Relaxed structures from a DFT study of the Au vacancy on Al-terminated P21/m AuAl(001)

They can include metastable forms and reference structures, such as a clean host or a free molecule. Learned potentials proposed many of the starting structures, and made any amorphous part.

A slab (Al84Au71), relaxed in r2SCAN with the first 60 atoms held:
155
Lattice="10.2602 -12.6613 0 10.2602 12.6613 0 0 0 25" pbc="T T F"
Al 7.695 -9.483 6.5
Al 11.115 -9.483 6.5
Al 4.275 -3.153 6.5
Al 7.695 -3.153 6.5
Al 11.115 -3.153 6.5
Al 14.535 -3.153 6.5
Al 17.955 -3.153 6.5
Al 4.275 3.178 6.5
Al 7.695 3.178 6.5
Al 11.115 3.178 6.5
Al 14.535 3.178 6.5
Al 11.115 9.508 6.5
Al 5.985 -6.123 7.404
Al 9.405 -6.123 7.404
Al 12.825 -6.123 7.404
Al 2.565 0.207 7.404
Al 5.985 0.207 7.404
Al 9.405 0.207 7.404
Al 12.825 0.207 7.404
Al 16.245 0.207 7.404
Al 19.665 0.207 7.404
Al 5.985 6.538 7.404
Al 9.405 6.538 7.404
Al 12.825 6.538 7.404
Au 9.405 -8.54 8.419
Au 12.825 -8.54 8.419
Au 2.565 -2.21 8.419
Au 5.985 -2.21 8.419
Au 9.405 -2.21 8.419
Au 12.825 -2.21 8.419
Au 16.245 -2.21 8.419
Au 5.985 4.121 8.419
Au 9.405 4.121 8.419
Au 12.825 4.121 8.419
Au 16.245 4.121 8.419
Au 9.405 10.452 8.419
Au 11.115 -10.944 8.666
Au 4.275 -4.614 8.666
Au 7.695 -4.614 8.666
Au 11.115 -4.614 8.666
Au 14.535 -4.614 8.666
Au 4.275 1.717 8.666
Au 7.695 1.717 8.666
Au 11.115 1.717 8.666
Au 14.535 1.717 8.666
Au 17.955 1.717 8.666
Au 7.695 8.048 8.666
Au 11.115 8.048 8.666
Al 7.695 -7.03 9.682
Al 11.115 -7.03 9.682
Al 14.535 -7.03 9.682
Al 0.855 -0.7 9.682
Al 4.275 -0.7 9.682
Al 7.695 -0.7 9.682
Al 11.115 -0.7 9.682
Al 14.535 -0.7 9.682
Al 17.955 -0.7 9.682
Al 7.695 5.631 9.682
Al 11.115 5.631 9.682
Al 14.535 5.631 9.682
Al 9.398 -10.148 10.618
Al 5.982 -3.841 10.586
Al 12.832 -3.787 10.592
Al 9.468 -3.709 10.593
Al 16.216 -3.702 10.555
Al 5.975 2.546 10.635
Al 12.818 2.51 10.621
Al 2.558 2.676 10.596
Al 9.374 2.798 10.608
Al 16.261 2.81 10.61
Al 9.397 8.803 10.584
Al 12.826 9.004 10.569
Au 5.988 -1.444 11.543
Au 9.413 11.201 11.516
Au 9.395 -7.768 11.623
Au 12.821 4.874 11.644
Au 7.79 -5.333 11.694
Au 14.584 -5.337 11.729
Au 12.871 -1.445 11.666
Au 16.199 -1.381 11.723
Au 0.93 0.997 11.741
Au 4.174 1.01 11.74
Au 7.804 1.037 11.709
Au 10.941 1.037 11.67
Au 17.812 1.036 11.69
Au 14.699 1.056 11.673
Au 5.979 4.918 11.682
Au 7.594 7.313 11.687
Au 11.216 7.335 11.692
Au 14.43 7.333 11.702
Au 11.144 -5.34 11.787
Au 2.548 -1.383 11.788
Au 9.409 -1.395 11.764
Au 12.797 -7.726 11.875
Au 9.388 5.032 12.011
Au 16.24 5.025 12.002
Al 17.926 -2.969 12.776
Al 11.07 -9.323 12.891
Al 4.263 -2.965 12.876
Al 7.693 -2.977 12.856
Al 11.142 -2.962 12.919
Al 11.1 3.339 12.935
Al 4.274 3.367 12.925
Al 7.685 3.356 12.941
Al 14.52 3.356 12.948
Al 11.108 9.705 12.918
Al 7.716 -9.306 12.953
Al 14.643 -3.04 12.966
Al 12.83 0.469 13.358
Al 19.531 0.143 13.47
Al 6.014 0.182 13.506
Al 5.974 -5.401 13.636
Al 9.418 7.36 13.613
Al 9.465 -6.15 13.71
Al 12.78 6.534 13.727
Al 12.978 -5.242 13.852
Al 2.569 0.344 13.921
Al 9.4 0.372 13.916
Al 16.291 0.475 13.915
Al 5.531 6.481 13.921
Au 12.965 -2.676 14.812
Au 5.981 -2.43 14.774
Au 16.34 -2.044 14.796
Au 6.031 4.067 14.825
Au 12.777 4.169 14.846
Au 7.257 8.047 14.811
Au 9.275 10.184 14.753
Au 10.832 -11.039 14.898
Au 9.49 -8.492 14.87
Au 2.591 -2.094 14.946
Au 9.383 -2.108 14.864
Au 13.764 -7.377 15.02
Au 4.035 -4.574 15.04
Au 7.93 -4.592 15.009
Au 7.482 1.638 14.988
Au 11.332 1.632 15.004
Au 4.497 1.698 14.982
Au 14.315 1.692 14.998
Au 18.21 1.727 15.03
Au 9.429 3.7 15.036
Au 16.246 3.758 15.013
Au 10.845 -4.558 15.116
Au 11.334 8.132 15.088
Al 7.918 5.663 15.351
Al 12.704 -9.593 15.579
Al 7.505 -7.03 15.584
Al 11.379 -6.987 15.622
Al 11.405 -0.827 15.631
Al 14.359 -0.748 15.634
Al 14.737 5.643 15.588
Al 10.83 5.685 15.596
Al 10.863 11.901 15.75
Al 4.496 -0.677 15.844
Al 7.499 -0.72 15.849
Al 18.181 -0.64 15.908

A slab (Al84Au71), relaxed in r2SCAN with the first 60 atoms held:
155
Lattice="10.2602 -12.6613 0 10.2602 12.6613 0 0 0 25" pbc="T T F"
Al 7.695 -9.483 6.5
Al 11.115 -9.483 6.5
Al 4.275 -3.153 6.5
Al 7.695 -3.153 6.5
Al 11.115 -3.153 6.5
Al 14.535 -3.153 6.5
Al 17.955 -3.153 6.5
Al 4.275 3.178 6.5
Al 7.695 3.178 6.5
Al 11.115 3.178 6.5
Al 14.535 3.178 6.5
Al 11.115 9.508 6.5
Al 5.985 -6.123 7.404
Al 9.405 -6.123 7.404
Al 12.825 -6.123 7.404
Al 2.565 0.207 7.404
Al 5.985 0.207 7.404
Al 9.405 0.207 7.404
Al 12.825 0.207 7.404
Al 16.245 0.207 7.404
Al 19.665 0.207 7.404
Al 5.985 6.538 7.404
Al 9.405 6.538 7.404
Al 12.825 6.538 7.404
Au 9.405 -8.54 8.419
Au 12.825 -8.54 8.419
Au 2.565 -2.21 8.419
Au 5.985 -2.21 8.419
Au 9.405 -2.21 8.419
Au 12.825 -2.21 8.419
Au 16.245 -2.21 8.419
Au 5.985 4.121 8.419
Au 9.405 4.121 8.419
Au 12.825 4.121 8.419
Au 16.245 4.121 8.419
Au 9.405 10.452 8.419
Au 11.115 -10.944 8.666
Au 4.275 -4.614 8.666
Au 7.695 -4.614 8.666
Au 11.115 -4.614 8.666
Au 14.535 -4.614 8.666
Au 4.275 1.717 8.666
Au 7.695 1.717 8.666
Au 11.115 1.717 8.666
Au 14.535 1.717 8.666
Au 17.955 1.717 8.666
Au 7.695 8.048 8.666
Au 11.115 8.048 8.666
Al 7.695 -7.03 9.682
Al 11.115 -7.03 9.682
Al 14.535 -7.03 9.682
Al 0.855 -0.7 9.682
Al 4.275 -0.7 9.682
Al 7.695 -0.7 9.682
Al 11.115 -0.7 9.682
Al 14.535 -0.7 9.682
Al 17.955 -0.7 9.682
Al 7.695 5.631 9.682
Al 11.115 5.631 9.682
Al 14.535 5.631 9.682
Al 9.415 -10.114 10.635
Al 5.994 -3.858 10.584
Al 12.818 -3.785 10.592
Al 9.434 -3.702 10.555
Al 16.182 -3.71 10.593
Al 5.992 2.514 10.617
Al 12.832 2.511 10.62
Al 2.571 2.674 10.596
Al 9.389 2.809 10.61
Al 16.275 2.798 10.608
Al 9.408 8.82 10.586
Al 12.824 9.004 10.568
Au 5.978 -1.461 11.516
Au 9.403 11.217 11.543
Au 5.994 4.894 11.623
Au 12.829 4.874 11.644
Au 9.411 -7.743 11.682
Au 7.796 -5.348 11.686
Au 11.067 -5.337 11.729
Au 9.45 -1.381 11.723
Au 12.78 -1.443 11.668
Au 0.954 1.009 11.741
Au 4.201 0.996 11.74
Au 7.837 1.037 11.69
Au 14.709 1.037 11.671
Au 17.845 1.037 11.708
Au 10.952 1.056 11.672
Au 7.6 7.328 11.694
Au 11.221 7.334 11.703
Au 14.434 7.336 11.691
Au 14.505 -5.34 11.787
Au 2.581 -1.383 11.788
Au 16.239 -1.395 11.763
Au 12.855 -7.727 11.874
Au 9.411 5.026 12.001
Au 16.264 5.032 12.011
Al 7.724 -2.97 12.777
Al 7.705 -9.307 12.942
Al 11.118 -9.293 12.923
Al 4.282 -2.957 12.917
Al 14.508 -2.962 12.921
Al 17.957 -2.977 12.854
Al 4.32 3.337 12.892
Al 14.55 3.34 12.935
Al 11.13 3.357 12.947
Al 11.126 9.697 12.877
Al 11.008 -3.039 12.964
Al 7.673 3.357 12.952
Al 12.818 0.47 13.36
Al 6.117 0.143 13.47
Al 19.632 0.181 13.506
Al 5.973 -5.301 13.613
Al 9.416 7.262 13.636
Al 5.922 6.514 13.71
Al 12.871 6.534 13.727
Al 9.86 -6.178 13.921
Al 12.673 -5.239 13.852
Al 2.564 0.343 13.921
Al 16.254 0.374 13.916
Al 9.361 0.475 13.914
Au 9.361 -8.593 14.824
Au 8.134 -4.613 14.813
Au 12.682 -2.674 14.814
Au 6.114 -2.477 14.752
Au 9.313 -2.045 14.795
Au 12.874 4.169 14.845
Au 9.408 10.231 14.774
Au 2.541 -2.094 14.946
Au 16.271 -2.106 14.863
Au 4.558 1.623 14.902
Au 5.898 4.171 14.869
Au 10.894 -10.964 14.977
Au 11.887 -7.373 15.021
Au 14.32 1.632 15.002
Au 18.17 1.64 14.992
Au 7.441 1.728 15.029
Au 11.335 1.694 14.999
Au 16.222 3.701 15.035
Au 9.402 3.76 15.011
Au 7.459 8.069 15.009
Au 11.356 8.088 15.039
Au 14.805 -4.555 15.12
Au 4.057 -4.53 15.089
Al 7.473 -6.998 15.35
Al 14.271 -6.984 15.625
Al 14.247 -0.827 15.629
Al 11.291 -0.745 15.637
Al 2.685 3.07 15.576
Al 7.883 5.632 15.583
Al 10.913 5.643 15.586
Al 14.821 5.685 15.597
Al 4.529 -0.76 15.752
Al 0.635 -0.677 15.841
Al 18.152 -0.718 15.853
Al 7.471 -0.641 15.904

A slab (Al84Au71), relaxed in r2SCAN with the first 60 atoms held:
155
Lattice="10.2602 -12.6613 0 10.2602 12.6613 0 0 0 25" pbc="T T F"
Al 7.695 -9.483 6.5
Al 11.115 -9.483 6.5
Al 4.275 -3.153 6.5
Al 7.695 -3.153 6.5
Al 11.115 -3.153 6.5
Al 14.535 -3.153 6.5
Al 17.955 -3.153 6.5
Al 4.275 3.178 6.5
Al 7.695 3.178 6.5
Al 11.115 3.178 6.5
Al 14.535 3.178 6.5
Al 11.115 9.508 6.5
Al 5.985 -6.123 7.404
Al 9.405 -6.123 7.404
Al 12.825 -6.123 7.404
Al 2.565 0.207 7.404
Al 5.985 0.207 7.404
Al 9.405 0.207 7.404
Al 12.825 0.207 7.404
Al 16.245 0.207 7.404
Al 19.665 0.207 7.404
Al 5.985 6.538 7.404
Al 9.405 6.538 7.404
Al 12.825 6.538 7.404
Au 9.405 -8.54 8.419
Au 12.825 -8.54 8.419
Au 2.565 -2.21 8.419
Au 5.985 -2.21 8.419
Au 9.405 -2.21 8.419
Au 12.825 -2.21 8.419
Au 16.245 -2.21 8.419
Au 5.985 4.121 8.419
Au 9.405 4.121 8.419
Au 12.825 4.121 8.419
Au 16.245 4.121 8.419
Au 9.405 10.452 8.419
Au 11.115 -10.944 8.666
Au 4.275 -4.614 8.666
Au 7.695 -4.614 8.666
Au 11.115 -4.614 8.666
Au 14.535 -4.614 8.666
Au 4.275 1.717 8.666
Au 7.695 1.717 8.666
Au 11.115 1.717 8.666
Au 14.535 1.717 8.666
Au 17.955 1.717 8.666
Au 7.695 8.048 8.666
Au 11.115 8.048 8.666
Al 7.695 -7.03 9.682
Al 11.115 -7.03 9.682
Al 14.535 -7.03 9.682
Al 0.855 -0.7 9.682
Al 4.275 -0.7 9.682
Al 7.695 -0.7 9.682
Al 11.115 -0.7 9.682
Al 14.535 -0.7 9.682
Al 17.955 -0.7 9.682
Al 7.695 5.631 9.682
Al 11.115 5.631 9.682
Al 14.535 5.631 9.682
Al 9.411 -10.129 10.616
Al 5.982 -3.824 10.59
Al 12.825 -3.823 10.593
Al 9.393 -3.65 10.57
Al 16.257 -3.65 10.57
Al 5.98 2.533 10.616
Al 12.825 2.512 10.616
Al 9.405 2.73 10.611
Al 16.245 2.73 10.61
Al 9.409 8.837 10.59
Al 12.825 9.02 10.571
Al 2.565 2.846 10.656
Au 9.408 -7.768 11.635
Au 5.974 -1.432 11.572
Au 12.825 -1.436 11.559
Au 5.981 4.894 11.635
Au 12.825 4.873 11.645
Au 9.416 11.228 11.571
Au 7.786 -5.325 11.697
Au 11.017 -5.325 11.67
Au 14.633 -5.325 11.67
Au 0.979 1.044 11.685
Au 4.151 1.044 11.685
Au 7.784 1.032 11.714
Au 11.012 1.012 11.708
Au 14.639 1.012 11.708
Au 17.866 1.031 11.714
Au 7.604 7.336 11.697
Au 11.221 7.337 11.686
Au 14.43 7.337 11.685
Au 2.565 -1.366 11.802
Au 9.377 -1.372 11.803
Au 16.273 -1.373 11.805
Au 9.416 5.002 11.925
Au 16.236 5.002 11.924
Au 12.825 -7.626 12.261
Al 7.701 -9.293 12.934
Al 4.264 -2.976 12.888
Al 7.667 -2.974 12.892
Al 11.091 -2.963 12.873
Al 14.559 -2.963 12.875
Al 17.983 -2.974 12.891
Al 11.12 3.334 12.93
Al 14.531 3.335 12.929
Al 7.69 3.369 12.934
Al 11.126 9.686 12.888
Al 11.094 -9.318 12.952
Al 4.295 3.343 12.952
Al 5.95 0.241 13.514
Al 12.825 0.198 13.516
Al 19.699 0.239 13.514
Al 5.966 -5.484 13.61
Al 12.825 -5.299 13.63
Al 9.424 7.179 13.611
Al 9.409 -6.155 13.735
Al 5.981 6.506 13.734
Al 12.827 6.51 13.725
Al 2.565 0.421 13.904
Al 9.385 0.412 13.914
Al 16.268 0.41 13.915
Au 9.478 -8.514 14.838
Au 5.956 -2.377 14.806
Au 12.824 -2.428 14.764
Au 5.914 4.147 14.838
Au 9.433 10.283 14.805
Au 2.565 -2.118 14.908
Au 9.351 -2.101 14.912
Au 16.303 -2.102 14.915
Au 12.826 4.146 14.851
Au 10.914 -10.953 14.973
Au 4.069 -4.581 15.031
Au 7.869 -4.587 15.019
Au 10.847 -4.569 15.017
Au 14.803 -4.569 15.017
Au 4.476 1.709 14.976
Au 7.46 1.701 14.975
Au 11.338 1.653 14.967
Au 14.315 1.652 14.964
Au 18.191 1.701 14.976
Au 9.428 3.744 14.998
Au 16.224 3.746 14.997
Au 7.52 8.073 15.019
Au 11.323 8.08 15.03
Al 11.536 -7.158 15.356
Al 14.117 -7.158 15.354
Al 7.489 -7.048 15.583
Al 7.903 5.613 15.582
Al 10.909 5.643 15.637
Al 14.742 5.643 15.639
Al 0.726 -0.667 15.834
Al 4.403 -0.667 15.835
Al 7.484 -0.664 15.834
Al 11.269 -0.731 15.796
Al 14.382 -0.733 15.794
Al 18.17 -0.663 15.837

A slab (Al84Au71), relaxed in r2SCAN with the first 60 atoms held:
155
Lattice="10.2602 -12.6613 0 10.2602 12.6613 0 0 0 25" pbc="T T F"
Al 7.695 -9.483 6.5
Al 11.115 -9.483 6.5
Al 4.275 -3.153 6.5
Al 7.695 -3.153 6.5
Al 11.115 -3.153 6.5
Al 14.535 -3.153 6.5
Al 17.955 -3.153 6.5
Al 4.275 3.178 6.5
Al 7.695 3.178 6.5
Al 11.115 3.178 6.5
Al 14.535 3.178 6.5
Al 11.115 9.508 6.5
Al 5.985 -6.123 7.404
Al 9.405 -6.123 7.404
Al 12.825 -6.123 7.404
Al 2.565 0.207 7.404
Al 5.985 0.207 7.404
Al 9.405 0.207 7.404
Al 12.825 0.207 7.404
Al 16.245 0.207 7.404
Al 19.665 0.207 7.404
Al 5.985 6.538 7.404
Al 9.405 6.538 7.404
Al 12.825 6.538 7.404
Au 9.405 -8.54 8.419
Au 12.825 -8.54 8.419
Au 2.565 -2.21 8.419
Au 5.985 -2.21 8.419
Au 9.405 -2.21 8.419
Au 12.825 -2.21 8.419
Au 16.245 -2.21 8.419
Au 5.985 4.121 8.419
Au 9.405 4.121 8.419
Au 12.825 4.121 8.419
Au 16.245 4.121 8.419
Au 9.405 10.452 8.419
Au 11.115 -10.944 8.666
Au 4.275 -4.614 8.666
Au 7.695 -4.614 8.666
Au 11.115 -4.614 8.666
Au 14.535 -4.614 8.666
Au 4.275 1.717 8.666
Au 7.695 1.717 8.666
Au 11.115 1.717 8.666
Au 14.535 1.717 8.666
Au 17.955 1.717 8.666
Au 7.695 8.048 8.666
Au 11.115 8.048 8.666
Al 7.695 -7.03 9.682
Al 11.115 -7.03 9.682
Al 14.535 -7.03 9.682
Al 0.855 -0.7 9.682
Al 4.275 -0.7 9.682
Al 7.695 -0.7 9.682
Al 11.115 -0.7 9.682
Al 14.535 -0.7 9.682
Al 17.955 -0.7 9.682
Al 7.695 5.631 9.682
Al 11.115 5.631 9.682
Al 14.535 5.631 9.682
Al 9.407 -10.061 10.603
Al 9.423 -3.783 10.601
Al 12.772 -3.772 10.573
Al 16.256 -3.797 10.596
Al 6.003 -3.737 10.591
Al 2.563 2.622 10.591
Al 6.003 2.553 10.577
Al 9.392 2.634 10.605
Al 12.815 2.595 10.581
Al 16.238 2.629 10.582
Al 12.79 8.864 10.594
Al 9.409 9.064 10.632
Au 2.542 -1.431 11.61
Au 12.855 -1.374 11.643
Au 16.256 -1.434 11.627
Au 6.003 4.918 11.61
Au 9.427 -7.722 11.721
Au 12.786 -7.717 11.741
Au 7.693 -5.328 11.718
Au 14.483 -5.346 11.689
Au 5.967 -1.387 11.7
Au 9.423 -1.406 11.664
Au 0.885 1.011 11.706
Au 4.266 1.002 11.696
Au 7.714 0.998 11.723
Au 11.105 1.02 11.695
Au 14.539 1.025 11.683
Au 17.907 1.005 11.697
Au 12.802 4.934 11.65
Au 16.266 4.952 11.725
Au 14.554 7.331 11.694
Au 7.772 7.364 11.713
Au 11.033 7.354 11.737
Au 9.39 4.944 11.781
Au 11.072 -5.325 11.869
Au 9.383 11.336 11.958
Al 7.696 -9.318 12.844
Al 14.531 -2.997 12.834
Al 7.698 -2.938 12.838
Al 11.213 -2.918 12.846
Al 4.292 3.35 12.842
Al 11.125 -9.313 12.924
Al 4.245 -2.978 12.865
Al 7.664 3.356 12.913
Al 11.112 3.372 12.907
Al 14.539 3.38 12.891
Al 11.117 9.7 12.933
Al 17.917 -2.968 12.964
Al 5.945 6.582 13.594
Al 2.621 0.162 13.661
Al 16.101 0.181 13.669
Al 5.991 0.321 13.735
Al 9.483 0.293 13.698
Al 12.858 0.415 13.694
Al 19.654 0.903 13.728
Al 12.869 6.586 13.653
Al 5.987 -5.974 13.751
Al 12.763 -5.997 13.828
Al 9.338 6.744 13.862
Al 10.264 -4.885 14.465
Au 9.343 -9.024 14.831
Au 7.779 -4.556 14.824
Au 9.592 -2.293 14.781
Au 5.988 -2.244 14.836
Au 12.89 -2.185 14.789
Au 5.919 4.028 14.838
Au 16.339 4.222 14.832
Au 12.964 -8.524 14.87
Au 4.236 -4.589 14.946
Au 14.548 -4.591 14.9
Au 2.579 -2.228 14.867
Au 16.117 -2.194 14.876
Au 4.222 1.688 14.93
Au 7.761 1.688 14.933
Au 12.843 4.087 14.857
Au 9.357 4.166 14.892
Au 17.599 1.662 15.029
Au 11.103 1.775 14.973
Au 14.596 1.803 14.992
Au 7.45 8.047 14.995
Au 11.256 8.016 14.953
Au 9.395 10.167 15.008
Au 11.44 -10.968 15.051
Al 8.069 -6.959 15.421
Al 10.94 -7.241 15.498
Al 18.024 -0.741 15.629
Al 0.725 -0.71 15.664
Al 7.796 -0.75 15.724
Al 4.3 -0.668 15.847
Al 11.202 -0.616 15.812
Al 7.548 5.658 15.828
Al 11.15 5.653 15.814
Al 14.535 5.682 15.802
Al 14.645 -6.902 15.875
Al 14.466 -0.554 15.92

A slab (Al84Au71), relaxed in r2SCAN with the first 60 atoms held:
155
Lattice="10.2602 -12.6613 0 10.2602 12.6613 0 0 0 25" pbc="T T F"
Al 7.695 -9.483 6.5
Al 11.115 -9.483 6.5
Al 4.275 -3.153 6.5
Al 7.695 -3.153 6.5
Al 11.115 -3.153 6.5
Al 14.535 -3.153 6.5
Al 17.955 -3.153 6.5
Al 4.275 3.178 6.5
Al 7.695 3.178 6.5
Al 11.115 3.178 6.5
Al 14.535 3.178 6.5
Al 11.115 9.508 6.5
Al 5.985 -6.123 7.404
Al 9.405 -6.123 7.404
Al 12.825 -6.123 7.404
Al 2.565 0.207 7.404
Al 5.985 0.207 7.404
Al 9.405 0.207 7.404
Al 12.825 0.207 7.404
Al 16.245 0.207 7.404
Al 19.665 0.207 7.404
Al 5.985 6.538 7.404
Al 9.405 6.538 7.404
Al 12.825 6.538 7.404
Au 9.405 -8.54 8.419
Au 12.825 -8.54 8.419
Au 2.565 -2.21 8.419
Au 5.985 -2.21 8.419
Au 9.405 -2.21 8.419
Au 12.825 -2.21 8.419
Au 16.245 -2.21 8.419
Au 5.985 4.121 8.419
Au 9.405 4.121 8.419
Au 12.825 4.121 8.419
Au 16.245 4.121 8.419
Au 9.405 10.452 8.419
Au 11.115 -10.944 8.666
Au 4.275 -4.614 8.666
Au 7.695 -4.614 8.666
Au 11.115 -4.614 8.666
Au 14.535 -4.614 8.666
Au 4.275 1.717 8.666
Au 7.695 1.717 8.666
Au 11.115 1.717 8.666
Au 14.535 1.717 8.666
Au 17.955 1.717 8.666
Au 7.695 8.048 8.666
Au 11.115 8.048 8.666
Al 7.695 -7.03 9.682
Al 11.115 -7.03 9.682
Al 14.535 -7.03 9.682
Al 0.855 -0.7 9.682
Al 4.275 -0.7 9.682
Al 7.695 -0.7 9.682
Al 11.115 -0.7 9.682
Al 14.535 -0.7 9.682
Al 17.955 -0.7 9.682
Al 7.695 5.631 9.682
Al 11.115 5.631 9.682
Al 14.535 5.631 9.682
Al 9.415 -10.116 10.635
Al 5.994 -3.859 10.584
Al 12.818 -3.785 10.593
Al 9.434 -3.703 10.556
Al 16.181 -3.71 10.594
Al 5.992 2.513 10.618
Al 12.832 2.51 10.621
Al 2.572 2.674 10.596
Al 9.389 2.809 10.61
Al 16.275 2.798 10.608
Al 9.408 8.819 10.586
Al 12.824 9.004 10.568
Au 5.978 -1.462 11.515
Au 9.402 11.216 11.542
Au 5.994 4.893 11.623
Au 12.829 4.873 11.644
Au 9.411 -7.745 11.682
Au 7.796 -5.349 11.687
Au 11.067 -5.338 11.729
Au 9.45 -1.382 11.723
Au 12.78 -1.444 11.67
Au 0.956 1.009 11.741
Au 4.201 0.996 11.741
Au 7.838 1.036 11.69
Au 14.709 1.036 11.671
Au 17.844 1.036 11.708
Au 10.951 1.056 11.672
Au 7.6 7.327 11.694
Au 11.221 7.333 11.703
Au 14.434 7.335 11.692
Au 14.505 -5.341 11.787
Au 2.583 -1.384 11.789
Au 16.239 -1.397 11.763
Au 12.854 -7.727 11.874
Au 9.411 5.025 12.002
Au 16.263 5.03 12.012
Al 7.724 -2.971 12.777
Al 7.705 -9.308 12.942
Al 11.117 -9.294 12.924
Al 4.283 -2.959 12.917
Al 14.507 -2.963 12.922
Al 17.956 -2.978 12.854
Al 4.32 3.337 12.892
Al 14.55 3.339 12.936
Al 11.13 3.356 12.948
Al 11.127 9.696 12.877
Al 11.01 -3.04 12.964
Al 7.673 3.355 12.952
Al 12.819 0.473 13.359
Al 6.119 0.141 13.47
Al 19.633 0.18 13.505
Al 5.973 -5.304 13.613
Al 9.416 7.262 13.637
Al 5.924 6.511 13.71
Al 12.871 6.532 13.727
Al 9.86 -6.182 13.921
Al 12.672 -5.243 13.853
Al 2.563 0.342 13.921
Al 16.252 0.371 13.917
Al 9.36 0.472 13.913
Au 9.36 -8.595 14.825
Au 8.133 -4.617 14.812
Au 12.682 -2.679 14.818
Au 6.115 -2.479 14.753
Au 9.312 -2.048 14.795
Au 12.873 4.167 14.846
Au 9.408 10.228 14.773
Au 2.542 -2.095 14.946
Au 16.269 -2.109 14.862
Au 4.559 1.621 14.9
Au 5.901 4.169 14.87
Au 10.892 -10.966 14.979
Au 11.887 -7.379 15.019
Au 14.319 1.63 15.005
Au 18.169 1.636 14.991
Au 7.442 1.726 15.029
Au 11.333 1.691 14.999
Au 16.222 3.698 15.036
Au 9.402 3.759 15.012
Au 7.459 8.068 15.011
Au 11.357 8.087 15.04
Au 14.805 -4.559 15.119
Au 4.058 -4.532 15.089
Al 7.473 -7 15.352
Al 14.272 -6.989 15.623
Al 14.246 -0.83 15.628
Al 11.291 -0.748 15.635
Al 2.684 3.065 15.579
Al 7.884 5.632 15.585
Al 10.912 5.642 15.587
Al 14.821 5.682 15.596
Al 4.53 -0.761 15.752
Al 0.634 -0.681 15.84
Al 18.152 -0.722 15.85
Al 7.471 -0.643 15.905
